Relaxed point defects in LiSi2Cu3O6 (C2/m)

Each is one defect in a periodic cell, named by the atoms that it adds and removes. Nearby atoms may have rearranged, and its site needn't be the most stable one. Unless it was free, the lattice is the bulk crystal's, which may come from another functional.

Si in place of one O atom (Cu24Li8O47Si17, charge +4), loosely relaxed in r2SCAN:
96
Lattice="-7.9489 0 -5.6297 1.6059 -8.2693 -5.6229 -1.6059 -8.2693 5.6229" pbc="T T T"
Cu -7.128 -12.388 -8.418
Cu -4.785 -8.241 -8.436
Cu -7.139 -4.12 -8.42
O -7.327 -12.411 -6.567
O -4.678 -10.882 -6.58
O -7.075 -9.795 -6.574
O -4.958 -8.256 -6.59
O -7.082 -6.707 -6.57
O -4.69 -5.634 -6.596
O -7.327 -4.1 -6.567
O -2.297 -9.757 -6.532
O -0.169 -8.25 -6.512
O -2.306 -6.726 -6.544
Li -5.57 -12.395 -5.559
Si -7.933 -11.019 -5.619
Si -3.183 -10.965 -5.616
Si -5.577 -9.63 -5.635
Si -0.789 -9.625 -5.582
Li -3.187 -8.236 -5.602
Si -5.576 -6.873 -5.634
Si -0.816 -6.866 -5.591
Si -7.932 -5.479 -5.614
Si -3.186 -5.509 -5.637
Li -5.568 -4.122 -5.61
Li 1.524 -8.264 -5.534
O -6.447 -13.97 -4.69
O -3.759 -12.429 -4.694
O -6.453 -10.857 -4.655
O -1.681 -10.876 -4.665
O -4.073 -9.789 -4.681
O -6.191 -8.254 -4.693
O -4.078 -6.703 -4.686
O -1.694 -5.622 -4.657
O -3.792 -4.07 -4.703
O -6.413 -2.55 -4.669
O 0.719 -9.798 -4.642
O -1.41 -8.251 -4.625
O 0.701 -6.702 -4.649
O -6.46 -5.658 -4.64
Cu -3.893 -9.791 -2.865
Cu -6.547 -8.255 -2.897
Cu -3.902 -6.727 -2.87
Cu -3.968 -4.104 -2.868
Cu -4.093 -15.038 -2.797
Cu -6.37 -13.844 -2.829
Cu -1.628 -13.79 -2.802
Cu -3.969 -12.446 -2.849
Cu -1.551 -11.001 -2.82
Cu -6.362 -10.946 -2.798
Cu 0.789 -9.684 -2.792
Cu -1.604 -8.254 -2.78
Cu 0.78 -6.816 -2.794
Cu -6.342 -5.597 -2.75
Cu -1.561 -5.507 -2.817
Cu -6.391 -2.699 -2.809
Cu -1.578 -2.726 -2.81
Cu -4.077 -1.575 -2.723
Li -4.801 -8.258 -1.207
O -4.164 -12.414 -1.001
O -1.484 -10.89 -0.964
O -8.702 -9.772 -0.962
O -3.862 -9.825 -1.001
O -6.635 -8.246 -1.01
O -8.759 -6.726 -0.996
O -3.87 -6.677 -0.992
O -1.502 -5.612 -0.957
O -4.14 -4.062 -1.018
O -1.541 -13.909 -0.945
O -6.249 -10.791 -0.915
O -1.844 -8.256 -0.904
O -1.513 -2.577 -0.946
O -6.196 -5.815 -0.747
Si -4.725 -11.068 -0.074
Si -2.361 -9.714 -0.053
Si -7.236 -9.631 -0.057
Si -7.361 -6.912 -0.104
Si -2.354 -6.817 -0.056
Si -4.661 -5.362 -0.108
Si -0.069 -13.739 0.014
Li -2.388 -12.415 0.014
Li -0.002 -8.255 -0.017
Li -2.341 -4.064 0.012
Si -0.019 -2.745 0.013
O -3.282 -10.864 0.931
O -7.741 -8.235 0.944
O -0.937 -6.736 0.947
O -3.321 -5.678 0.941
O -0.615 -12.374 0.98
O -0.927 -9.768 0.952
O -5.552 -9.623 0.98
O -3.179 -8.276 1.009
O -0.607 -4.119 0.983
Si -4.798 -8.188 1.509
Cu -0.816 -9.719 2.805
Cu -0.85 -6.793 2.783
Cu -2.942 -8.307 2.956

Si in place of one O atom (Cu24Li8O47Si17, charge -2), loosely relaxed in r2SCAN:
96
Lattice="-7.9489 0 -5.6297 1.6059 -8.2693 -5.6229 -1.6059 -8.2693 5.6229" pbc="T T T"
Si -4.861 -8.271 -9.409
Cu -6.907 -9.499 -8.492
Cu -6.903 -7.045 -8.492
Cu -3.631 -8.254 -7.687
O -7.374 -12.353 -6.663
O -7.374 -4.188 -6.662
O -4.685 -10.83 -6.565
O -7.072 -9.768 -6.567
O -2.297 -9.79 -6.565
O -0.192 -8.27 -6.615
O -7.072 -6.772 -6.567
O -2.296 -6.749 -6.565
O -4.685 -5.709 -6.564
O -4.965 -8.27 -6.346
Li -5.575 -12.357 -5.74
Si -0.782 -9.671 -5.651
Si -0.781 -6.868 -5.651
Li -5.575 -4.182 -5.742
Si -3.199 -11.023 -5.637
Si -5.603 -9.638 -5.565
Si -5.603 -6.902 -5.564
Si -3.198 -5.516 -5.636
Li -3.189 -8.271 -5.232
O -6.465 -13.72 -4.767
O -6.465 -2.82 -4.767
O -3.797 -12.393 -4.712
O -6.481 -10.883 -4.682
O -1.684 -10.893 -4.7
O 0.676 -9.885 -4.75
O -1.36 -8.269 -4.671
O 0.676 -6.654 -4.749
O -6.481 -5.656 -4.682
O -1.684 -5.647 -4.7
O -3.797 -4.147 -4.71
O -4.077 -9.835 -4.618
O -4.077 -6.705 -4.618
O -6.261 -8.27 -4.544
Cu -3.805 -14.97 -2.871
Cu -6.317 -14.077 -2.863
Cu -1.577 -13.762 -2.877
Cu -4.005 -12.412 -2.859
Cu -1.558 -10.966 -2.85
Cu -1.559 -5.572 -2.851
Cu -4.005 -4.124 -2.858
Cu -1.582 -2.774 -2.876
Cu -6.32 -2.467 -2.863
Cu -3.817 -1.564 -2.87
Cu -6.408 -11.018 -2.833
Cu -3.987 -9.714 -2.796
Cu -1.487 -8.269 -2.811
Cu -3.986 -6.826 -2.796
Cu -6.407 -5.521 -2.834
Cu -6.453 -8.27 -2.703
O -1.535 -13.896 -1.028
O -4.181 -12.418 -1.003
O -6.294 -10.895 -0.996
O -1.517 -10.843 -0.998
O -8.703 -9.825 -0.973
O -3.905 -9.792 -0.972
O -1.79 -8.27 -0.973
O -8.703 -6.715 -0.972
O -3.904 -6.747 -0.973
O -1.517 -5.696 -0.999
O -6.295 -5.645 -0.997
O -4.182 -4.121 -1.003
O -1.535 -2.643 -1.028
O -6.647 -8.27 -0.838
Li -2.404 -12.395 -0.069
Si -4.788 -11.05 -0.056
Si -4.789 -5.49 -0.057
Li -2.404 -4.144 -0.069
Si -0.025 -13.726 -0.048
Si -0.018 -10.994 -0.046
Si -2.406 -9.646 -0.029
Li -4.837 -8.27 0.02
Li -0.014 -8.27 0.003
Si -2.405 -6.893 -0.029
Si -0.019 -5.546 -0.047
Si -0.025 -2.813 -0.049
Si -7.216 -9.724 0.064
Si -7.216 -6.817 0.064
O -0.666 -12.359 0.887
O -3.263 -10.903 0.891
O -5.615 -9.873 0.895
O -0.916 -9.785 0.929
O -3.031 -8.269 0.927
O -0.915 -6.755 0.93
O -5.614 -6.667 0.895
O -3.263 -5.636 0.89
O -0.666 -4.18 0.886
Cu -0.825 -12.46 2.743
Cu -0.823 -4.08 2.743
Cu -0.82 -9.715 2.795
Cu -3.213 -8.27 2.779
Cu -0.819 -6.824 2.795
Li -1.663 -8.27 5.455

Si in place of one O atom (Cu24Li8O47Si17, charge +3, atomic moments summing to 0.7 μB), loosely relaxed in r2SCAN:
96
Lattice="-7.9489 0 -5.6297 1.6059 -8.2693 -5.6229 -1.6059 -8.2693 5.6229" pbc="T T T"
Cu -7.129 -12.395 -8.417
Cu -4.76 -8.248 -8.442
Cu -7.15 -6.817 -8.418
Cu -7.136 -4.116 -8.415
O -7.33 -12.408 -6.566
O -4.679 -10.887 -6.58
O -7.074 -9.796 -6.574
O -4.945 -8.258 -6.59
O -7.074 -6.716 -6.571
O -4.677 -5.638 -6.589
O -7.33 -4.105 -6.563
O -2.291 -9.768 -6.52
O -0.171 -8.248 -6.5
O -2.296 -6.721 -6.474
Li -5.568 -12.397 -5.58
Si -7.94 -11.018 -5.616
Si -3.177 -10.991 -5.621
Si -5.57 -9.639 -5.639
Si -0.787 -9.629 -5.576
Li 1.538 -8.266 -5.563
Li -3.179 -8.246 -5.569
Si -5.569 -6.873 -5.636
Si -0.801 -6.867 -5.56
Si -7.929 -5.487 -5.609
Si -3.176 -5.49 -5.609
Li -5.567 -4.125 -5.619
O -6.411 -13.97 -4.688
O -3.777 -12.46 -4.688
O -6.455 -10.858 -4.661
O -1.68 -10.886 -4.651
O -4.07 -9.807 -4.681
O -6.182 -8.259 -4.704
O -4.078 -6.696 -4.68
O -3.797 -4.061 -4.692
O -6.414 -2.563 -4.672
O 0.721 -9.801 -4.636
O -1.398 -8.256 -4.599
O 0.72 -6.705 -4.637
O -6.454 -5.657 -4.646
O -1.676 -5.606 -4.62
Cu -3.893 -9.818 -2.866
Cu -6.584 -8.268 -2.922
Cu -3.876 -6.691 -2.876
Cu -3.969 -4.05 -2.851
Cu -6.332 -13.857 -2.825
Cu -1.637 -13.819 -2.79
Cu -3.972 -12.481 -2.833
Cu -6.366 -10.96 -2.808
Cu -1.556 -11.014 -2.807
Cu 0.797 -9.692 -2.79
Cu -1.592 -8.26 -2.765
Cu -6.349 -5.585 -2.77
Cu -1.551 -5.483 -2.788
Cu -6.359 -2.694 -2.813
Cu -1.594 -2.7 -2.804
Cu -4.071 -15.209 -2.683
Cu -4.027 -1.417 -2.734
Li -4.812 -8.238 -1.263
O -6.655 -8.262 -1.05
O -4.155 -12.406 -0.979
O -1.492 -10.888 -0.952
O -8.707 -9.782 -0.96
O -3.868 -9.815 -1.006
O -8.757 -6.725 -0.994
O -3.843 -6.668 -1.019
O -4.139 -4.07 -1.002
O -1.535 -13.912 -0.927
O -6.26 -10.815 -0.932
O -1.823 -8.26 -0.904
O -1.492 -5.617 -0.937
O -1.515 -2.585 -0.938
O -6.216 -5.786 -0.824
Si -4.738 -11.044 -0.061
Si -7.231 -9.642 -0.062
Si -7.331 -6.917 -0.119
Si -4.678 -5.4 -0.11
Si -0.043 -13.75 0.014
Li -2.384 -12.407 0.026
Si -2.375 -9.696 -0.038
Li 0.003 -8.259 -0.016
Si -2.354 -6.832 -0.043
Li -2.352 -4.079 0.023
Si -0.018 -2.745 0.017
O -3.291 -10.846 0.94
O -5.587 -9.623 0.926
O -7.743 -8.243 0.93
O -3.318 -5.687 0.945
O -0.601 -12.382 0.986
O -0.929 -9.766 0.957
O -3.186 -8.248 0.967
O -0.925 -6.745 0.952
O -0.602 -4.124 0.984
Si -4.905 -8.037 1.295
Cu -0.858 -9.695 2.811
Cu -0.875 -6.821 2.79
Cu -3.101 -8.272 2.922

Si in place of one O atom (Cu24Li8O47Si17, charge +1, atomic moments summing to 0.7 μB), loosely relaxed in r2SCAN:
96
Lattice="-7.9489 0 -5.6297 1.6059 -8.2693 -5.6229 -1.6059 -8.2693 5.6229" pbc="T T T"
Si -5.939 -8.271 -9.94
Cu -7.125 -12.311 -8.456
Cu -7.125 -4.229 -8.457
Cu -7.076 -9.533 -8.336
Cu -7.077 -7.003 -8.337
Cu -4.652 -8.268 -8.237
O -0.213 -8.27 -6.672
O -7.314 -12.375 -6.597
O -2.288 -9.801 -6.564
O -2.288 -6.738 -6.564
O -7.314 -4.164 -6.599
O -4.664 -10.857 -6.54
O -7.043 -9.793 -6.488
O -7.043 -6.746 -6.488
O -4.664 -5.682 -6.54
O -4.906 -8.27 -6.364
Si -0.793 -9.635 -5.675
Si -0.793 -6.904 -5.674
Li -5.53 -12.362 -5.619
Si -7.937 -11.021 -5.627
Si -3.155 -11.022 -5.607
Li -7.935 -8.27 -5.593
Si -7.937 -5.517 -5.628
Si -3.155 -5.517 -5.607
Li -5.53 -4.177 -5.62
Si -5.549 -9.644 -5.531
Li -3.171 -8.27 -5.533
Si -5.549 -6.896 -5.531
O 0.836 -9.692 -4.774
O 0.837 -6.849 -4.773
O -6.454 -13.963 -4.697
O -1.602 -10.858 -4.672
O -1.338 -8.27 -4.688
O -1.602 -5.681 -4.673
O -6.455 -2.577 -4.697
O -3.755 -12.412 -4.649
O -6.439 -10.914 -4.635
O -4.031 -9.836 -4.605
O -4.031 -6.703 -4.605
O -6.439 -5.626 -4.635
O -3.756 -4.127 -4.649
O -6.199 -8.27 -4.544
Cu -8.676 -9.849 -2.899
Cu -8.676 -6.691 -2.899
Cu -4.087 -15.202 -2.814
Cu -6.362 -13.909 -2.797
Cu -1.598 -13.821 -2.822
Cu -3.952 -12.43 -2.797
Cu -6.321 -11.078 -2.81
Cu -1.527 -10.956 -2.818
Cu -3.953 -9.713 -2.777
Cu -1.518 -8.27 -2.82
Cu -3.953 -6.826 -2.777
Cu -1.527 -5.583 -2.818
Cu -6.32 -5.461 -2.81
Cu -3.951 -4.109 -2.797
Cu -1.598 -2.719 -2.822
Cu -6.363 -2.63 -2.797
Cu -4.087 -1.338 -2.814
Cu -6.398 -8.27 -2.727
O -8.618 -9.901 -1.068
O -8.617 -6.639 -1.068
O -1.489 -13.942 -0.964
O -6.247 -10.926 -0.969
O -1.495 -10.884 -0.963
O -1.766 -8.27 -0.971
O -1.495 -5.655 -0.963
O -6.246 -5.612 -0.969
O -1.489 -2.598 -0.964
O -4.142 -12.417 -0.945
O -3.898 -9.797 -0.94
O -6.641 -8.269 -0.859
O -3.897 -6.742 -0.941
O -4.142 -4.122 -0.945
Si 0.017 -13.744 -0.064
Si -7.147 -9.749 -0.085
Si -7.145 -6.789 -0.086
Si 0.016 -2.797 -0.065
Li -2.381 -12.402 -0.003
Si -4.753 -11.039 0.009
Si -2.383 -9.648 -0.02
Li -4.78 -8.27 0.024
Si -2.383 -6.891 -0.02
Si -4.752 -5.499 0.009
Li -2.381 -4.137 -0.003
O -0.608 -12.442 0.94
O -5.706 -9.79 0.927
O -0.889 -9.812 0.928
O -2.999 -8.269 0.923
O -5.705 -6.748 0.927
O -0.889 -6.727 0.928
O -0.609 -4.097 0.941
O -3.268 -10.868 0.952
O -3.267 -5.67 0.952
Cu -3.369 -8.27 2.717
Li -1.567 -8.27 4.462

Si in place of one O atom (Cu24Li8O47Si17, charge -1, atomic moments summing to 0.7 μB), loosely relaxed in r2SCAN:
96
Lattice="-7.9489 0 -5.6297 1.6059 -8.2693 -5.6229 -1.6059 -8.2693 5.6229" pbc="T T T"
Si -4.918 -8.272 -9.291
Cu -6.954 -9.512 -8.485
Cu -6.958 -7.021 -8.485
Cu -3.572 -8.254 -7.654
O -7.357 -12.384 -6.639
O -4.689 -10.838 -6.571
O -7.076 -9.784 -6.571
O -2.303 -9.793 -6.576
O -0.203 -8.27 -6.621
O -7.076 -6.755 -6.571
O -2.302 -6.746 -6.576
O -4.689 -5.702 -6.57
O -7.357 -4.155 -6.639
O -4.966 -8.27 -6.359
Li -5.575 -12.371 -5.706
Si -0.792 -9.665 -5.654
Si -0.792 -6.875 -5.654
Li -5.576 -4.169 -5.708
Si -3.201 -11.027 -5.639
Si -5.604 -9.64 -5.575
Si -5.604 -6.9 -5.575
Si -3.2 -5.513 -5.638
Li -3.204 -8.272 -5.21
O -6.457 -13.833 -4.745
O -3.801 -12.404 -4.712
O -6.476 -10.894 -4.687
O -1.686 -10.889 -4.703
O 0.674 -9.859 -4.75
O -1.375 -8.27 -4.675
O 0.676 -6.681 -4.749
O -6.476 -5.646 -4.687
O -1.685 -5.65 -4.703
O -3.801 -4.136 -4.712
O -6.458 -2.708 -4.745
O -4.083 -9.842 -4.622
O -6.267 -8.27 -4.565
O -4.082 -6.699 -4.623
Cu -3.8 -14.948 -2.888
Cu -6.326 -14.063 -2.85
Cu -1.571 -13.766 -2.872
Cu -3.993 -12.403 -2.855
Cu -3.993 -4.134 -2.856
Cu -1.577 -2.77 -2.873
Cu -3.816 -1.584 -2.885
Cu -6.401 -11.019 -2.845
Cu -1.557 -10.968 -2.85
Cu -3.986 -9.716 -2.799
Cu -1.51 -8.27 -2.815
Cu -3.984 -6.823 -2.8
Cu -1.556 -5.57 -2.85
Cu -6.4 -5.52 -2.846
Cu -6.333 -2.489 -2.85
Cu -6.442 -8.27 -2.738
O -1.53 -13.907 -1.023
O -4.183 -12.414 -1
O -6.297 -10.897 -1.009
O -1.515 -10.861 -0.994
O -8.691 -9.799 -0.975
O -3.902 -9.793 -0.972
O -1.786 -8.27 -0.975
O -8.69 -6.741 -0.974
O -3.901 -6.746 -0.974
O -1.515 -5.679 -0.994
O -6.297 -5.642 -1.01
O -4.183 -4.124 -1.001
O -1.531 -2.633 -1.025
O -6.627 -8.27 -0.875
Li -2.402 -12.4 -0.058
Si -4.785 -11.044 -0.055
Si -4.784 -5.495 -0.056
Li -2.403 -4.139 -0.058
Si -0.033 -13.752 -0.044
Si -0.018 -11.009 -0.04
Si -7.185 -9.712 -0.014
Si -2.399 -9.648 -0.028
Li -4.807 -8.269 0.013
Li -0.016 -8.27 -0.007
Si -2.4 -6.891 -0.029
Si -7.183 -6.828 -0.015
Si -0.018 -5.53 -0.041
Si -0.035 -2.788 -0.045
O -0.647 -12.384 0.904
O -3.272 -10.896 0.896
O -5.642 -9.846 0.879
O -0.913 -9.797 0.93
O -3.022 -8.269 0.927
O -5.639 -6.693 0.877
O -0.912 -6.743 0.929
O -3.271 -5.641 0.897
O -0.647 -4.156 0.904
Cu -0.817 -12.448 2.761
Cu -0.818 -9.702 2.789
Cu -3.217 -8.27 2.775
Cu -0.817 -6.838 2.789
Cu -0.816 -4.092 2.761
Li -1.677 -8.27 5.46

Si in place of one Li atom (Cu24Li7O48Si17, charge +3), loosely relaxed in r2SCAN:
96
Lattice="-7.9489 0 -5.6297 1.6059 -8.2693 -5.6229 -1.6059 -8.2693 5.6229" pbc="T T T"
Cu -7.138 -9.65 -8.416
Cu -4.789 -8.27 -8.412
Cu -7.137 -6.89 -8.415
O -7.333 -12.437 -6.599
O -4.669 -10.868 -6.593
O -7.063 -9.808 -6.578
O -2.263 -9.775 -6.589
O -4.943 -8.27 -6.572
O -2.262 -6.764 -6.589
O -7.062 -6.732 -6.578
O -4.669 -5.672 -6.594
O -7.332 -4.105 -6.599
O 0.053 -8.27 -6.549
Li -5.55 -12.383 -5.639
Si -3.188 -11.033 -5.629
Si -0.841 -9.681 -5.623
Si -5.561 -9.646 -5.622
Li -3.201 -8.27 -5.617
Si -5.56 -6.893 -5.622
Si -0.839 -6.857 -5.623
Si -3.189 -5.506 -5.629
Li -5.548 -4.158 -5.644
O -6.461 -13.959 -4.728
O -3.788 -12.416 -4.673
O -6.451 -10.893 -4.683
O -1.643 -10.868 -4.661
O -4.049 -9.809 -4.676
O 0.829 -9.608 -4.702
O -6.173 -8.27 -4.657
O -1.368 -8.268 -4.716
O 0.83 -6.931 -4.699
O -4.049 -6.73 -4.676
O -1.644 -5.67 -4.661
O -6.451 -5.647 -4.683
O -3.787 -4.123 -4.673
O -6.461 -2.581 -4.726
Cu -3.976 -15.134 -2.818
Cu -6.36 -13.831 -2.835
Cu -1.591 -13.83 -2.801
Cu -3.976 -12.408 -2.817
Cu -6.371 -10.979 -2.831
Cu -1.581 -10.979 -2.802
Cu -3.977 -9.702 -2.818
Cu -6.363 -8.27 -2.803
Cu -1.588 -8.269 -2.831
Cu -3.976 -6.837 -2.818
Cu -6.371 -5.56 -2.831
Cu -1.581 -5.56 -2.802
Cu -3.976 -4.131 -2.817
Cu 0.801 -4.135 -2.813
Cu -6.36 -2.71 -2.833
Cu -1.591 -2.709 -2.799
Cu -3.976 -1.405 -2.817
O -4.165 -12.415 -0.961
O -6.309 -10.868 -0.972
O -1.501 -10.892 -0.95
O -3.904 -9.809 -0.96
O -1.78 -8.27 -0.977
O -3.903 -6.731 -0.96
O -6.309 -5.672 -0.972
O -1.501 -5.647 -0.951
O -4.164 -4.124 -0.961
O -1.491 -13.958 -0.909
O -8.782 -9.608 -0.934
O -6.583 -8.27 -0.919
O -8.781 -6.929 -0.934
O -1.49 -2.58 -0.906
Si -0.004 -13.72 0
Li -2.404 -12.382 0.008
Si -4.764 -11.032 -0.005
Si -0.002 -11.014 -0.002
Si -7.113 -9.681 -0.011
Si -2.394 -9.646 -0.013
Li -4.751 -8.27 -0.014
Li -0.002 -8.27 -0.002
Si -7.112 -6.86 -0.011
Si -2.392 -6.893 -0.013
Si -4.763 -5.507 -0.005
Si -0.001 -5.527 -0.002
Li -2.403 -4.156 0.005
Si 0 -2.819 -0.002
O -0.891 -9.808 0.943
O -8.002 -8.271 0.918
O -3.01 -8.269 0.939
O -0.89 -6.732 0.944
O -0.621 -12.435 0.967
O -3.284 -10.868 0.961
O -5.69 -9.775 0.955
O -5.689 -6.764 0.955
O -3.283 -5.672 0.959
O -0.62 -4.103 0.966
Cu -0.815 -9.65 2.781
Cu -3.163 -8.269 2.779
Cu -0.814 -6.89 2.782
Cu -0.805 -4.135 2.809
Si -1.605 -8.268 5.621

Si in place of one Cu atom (Cu23Li8O48Si17, charge +2, atomic moments summing to 0.9 μB), loosely relaxed in r2SCAN:
96
Lattice="-7.9489 0 -5.6297 1.6059 -8.2693 -5.6229 -1.6059 -8.2693 5.6229" pbc="T T T"
Cu -4.833 -8.239 -8.46
O -7.071 -6.723 -6.798
O -7.334 -12.391 -6.589
O -4.672 -10.863 -6.595
O -7.06 -9.797 -6.583
O -2.281 -9.785 -6.581
O -4.939 -8.261 -6.603
O -2.289 -6.733 -6.582
O -4.679 -5.669 -6.601
O -7.348 -4.133 -6.605
O -0.156 -8.248 -6.549
Si -7.914 -13.747 -5.62
Li -5.546 -12.391 -5.641
Si -3.173 -11.018 -5.63
Si -5.555 -9.652 -5.631
Si -0.785 -9.653 -5.628
Li -3.172 -8.272 -5.63
Si -5.519 -6.896 -5.635
Si -0.822 -6.895 -5.625
Si -3.174 -5.498 -5.63
Li -5.563 -4.13 -5.645
O -6.475 -5.703 -4.767
O -6.438 -13.919 -4.67
O -3.786 -12.394 -4.671
O -6.445 -10.865 -4.679
O -1.673 -10.863 -4.666
O -4.061 -9.784 -4.677
O 0.717 -9.797 -4.674
O -1.405 -8.261 -4.66
O -6.186 -8.248 -4.71
O -4.053 -6.733 -4.675
O -1.667 -5.67 -4.662
O -3.788 -4.137 -4.669
O -6.45 -2.604 -4.678
O 0.729 -6.725 -4.459
Cu -6.38 -5.575 -2.859
Cu -3.953 -15.105 -2.824
Cu -6.371 -13.833 -2.826
Cu -1.571 -13.844 -2.779
Cu -3.974 -12.4 -2.819
Cu -6.357 -10.967 -2.821
Cu -1.595 -10.986 -2.813
Cu -8.75 -9.68 -2.82
Cu -3.978 -9.683 -2.817
Cu 0.802 -9.662 -2.813
Cu -6.373 -8.255 -2.836
Cu -1.513 -8.239 -2.802
Si 0.801 -7.241 -2.814
Cu -3.997 -6.834 -2.811
Cu -1.579 -5.566 -2.813
Cu -3.976 -4.131 -2.817
Cu -6.354 -2.717 -2.825
Cu -1.592 -2.698 -2.817
Cu -3.968 -1.414 -2.818
O -4.162 -12.406 -0.966
O -6.279 -10.877 -0.965
O -1.5 -10.874 -0.96
O -8.666 -9.799 -0.962
O -3.887 -9.795 -0.96
O -6.561 -8.266 -0.974
O -1.773 -8.26 -0.963
O -3.89 -6.731 -0.956
O -6.284 -5.66 -0.979
O -1.512 -5.649 -0.969
O -4.164 -4.125 -0.965
O -1.505 -2.597 -0.959
O -1.475 -13.971 -0.872
O -8.687 -6.733 -0.935
Li -9.536 -8.286 -0.063
Li -2.386 -12.399 0.008
Si -4.78 -11.021 -0.007
Si -0.002 -11.015 0.002
Si -7.158 -9.648 -0.012
Si -2.393 -9.647 -0.001
Li -4.777 -8.266 -0.007
Si -7.154 -6.888 -0.018
Si -2.4 -6.888 0.004
Si -4.779 -5.502 -0.007
Si -0.037 -5.476 -0.016
Li -2.404 -4.122 0.004
Si -0.001 -2.748 -0.007
Li -0.018 -8.285 0.05
O -3.278 -10.875 0.948
O -5.665 -9.793 0.95
O -7.781 -8.261 0.948
O -5.665 -6.732 0.945
O -0.867 -6.733 0.922
O -0.601 -12.402 0.967
O -0.887 -9.797 0.953
O -2.993 -8.265 0.96
O -3.272 -5.66 0.964
O -0.617 -4.123 0.957
Cu -0.803 -12.368 2.808
Cu -3.18 -8.255 2.822
Cu -0.802 -6.834 2.808
Cu -0.804 -4.132 2.81
